Relaxed surfaces of In7AlSb8 (F-43m)

Miller indices refer to the conventional cell with roughly a = 13.2 Å. A slab's termination, or an adsorbate's site, needn't be the most stable one. Unless it was free, the lattice is the bulk crystal's, which may come from another functional.

A (110) slab with C added as an adsorbate (Al2CIn14Sb16), relaxed in RPBE with the first 16 atoms held:
33
Lattice="9.4194 0 0 0 13.3211 0 0 0 21.4911" pbc="T T F"
Sb 0 1.342 5.75
Sb 4.71 8.015 5.753
Sb 0 8.087 5.801
Sb 4.71 1.23 5.921
In 2.354 2.734 6.597
In 7.066 2.734 6.597
In 2.39 9.484 6.558
In 7.03 9.484 6.558
Al 4.71 0 8.361
Sb 2.355 4.996 8.361
Sb 7.064 4.996 8.361
In 0 6.666 8.361
In 4.71 6.661 8.361
Sb 2.441 11.717 8.361
Sb 6.978 11.717 8.361
In 0 13.316 8.361
Sb 4.764 1.65 10.622
Sb 9.398 1.666 10.73
In 2.362 3.317 10.777
In 7.098 3.484 10.842
Sb 0.042 8.248 10.78
Sb 4.681 8.316 10.75
In 7.087 10.008 10.825
In 2.356 10.052 10.796
C 7.692 5.028 12.315
Al 0.004 5.963 12.261
In 4.727 12.817 12.527
In 0.016 12.803 12.581
In 4.242 6.356 12.844
Sb 2.059 4.654 13.374
Sb 2.38 11.399 13.391
Sb 7.072 11.394 13.399
Sb 6.966 6.201 13.83

A (110) slab with C added as an adsorbate (Al2CIn14Sb16), relaxed in RPBE with the first 16 atoms held:
33
Lattice="9.4194 0 0 0 13.3211 0 0 0 21.4911" pbc="T T F"
Sb 0 1.342 5.75
Sb 4.71 8.015 5.753
Sb 0 8.087 5.801
Sb 4.71 1.23 5.921
In 2.354 2.734 6.597
In 7.066 2.734 6.597
In 2.39 9.484 6.558
In 7.03 9.484 6.558
Al 4.71 0 8.361
Sb 2.355 4.996 8.361
Sb 7.064 4.996 8.361
In 0 6.666 8.361
In 4.71 6.661 8.361
Sb 2.441 11.717 8.361
Sb 6.978 11.717 8.361
In 0 13.316 8.361
C 9.418 7.067 10.533
Sb 4.709 1.602 10.561
Sb 9.418 1.678 10.705
Sb 4.709 8.423 10.728
In 2.381 3.35 10.779
In 7.036 3.35 10.78
In 2.429 10.271 10.89
In 6.991 10.27 10.89
Sb 0.001 8.767 11.788
Al 9.417 5.909 12.112
In 4.708 6.15 12.501
In 4.71 12.939 12.61
In 0 12.908 12.66
Sb 2.242 4.821 13.259
Sb 7.173 4.821 13.26
Sb 2.385 11.545 13.534
Sb 7.034 11.543 13.534

A (110) slab with C added as an adsorbate (Al2CIn14Sb16, net moment 1 μB), relaxed in RPBE with the first 16 atoms held:
33
Lattice="9.4194 0 0 0 13.3211 0 0 0 21.4911" pbc="T T F"
Sb 0 1.342 5.75
Sb 4.71 8.015 5.753
Sb 0 8.087 5.801
Sb 4.71 1.23 5.921
In 2.354 2.734 6.597
In 7.066 2.734 6.597
In 2.39 9.484 6.558
In 7.03 9.484 6.558
Al 4.71 0 8.361
Sb 2.355 4.996 8.361
Sb 7.064 4.996 8.361
In 0 6.666 8.361
In 4.71 6.661 8.361
Sb 2.441 11.717 8.361
Sb 6.978 11.717 8.361
In 0 13.316 8.361
Sb 4.845 1.571 10.586
Sb 9.324 8.488 10.619
Sb 0.055 1.666 10.728
In 2.484 3.265 10.749
In 7.154 3.404 10.818
Sb 4.637 8.274 10.787
In 2.355 10.091 10.831
In 6.912 10.104 10.804
Al 9.091 6.56 12.404
In 0.006 12.808 12.59
In 4.727 12.813 12.558
In 4.871 6.036 12.658
C 1.138 5.618 13.093
Sb 7.395 4.809 13.38
Sb 2.371 11.416 13.428
Sb 7.067 11.396 13.421
Sb 2.595 4.31 13.538

A (110) slab with C added as an adsorbate (Al2CIn14Sb16), relaxed in RPBE with the first 16 atoms held:
33
Lattice="9.4194 0 0 0 13.3211 0 0 0 21.4911" pbc="T T F"
Sb 2.225 4.792 5.734
Sb 7.195 4.792 5.734
Sb 2.354 11.336 5.665
Sb 7.065 11.336 5.665
In 4.71 6.114 6.445
In 0 12.767 6.45
In 4.71 12.756 6.472
Al 0 6.102 6.581
Sb 0 8.265 8.188
Sb 0 1.665 8.274
In 2.359 3.33 8.271
In 7.061 3.33 8.271
Sb 4.71 8.325 8.275
In 2.351 9.991 8.279
In 7.068 9.991 8.279
Sb 4.71 1.604 8.361
Al 4.711 0.03 10.63
Sb 7.121 5.029 10.647
Sb 2.493 11.712 10.625
Sb 6.947 11.721 10.596
Sb 2.29 5.031 10.67
In 4.699 6.629 10.685
In 0.014 0.021 10.759
In 0.006 6.903 10.784
In 6.856 9.315 12.186
C 8.897 8.432 12.318
In 2.346 2.766 12.425
In 7.058 2.778 12.413
In 2.774 9.753 12.763
Sb 4.709 1.252 13.068
Sb 9.406 1.401 13.329
Sb 4.764 7.851 13.351
Sb 0.132 9.623 13.844
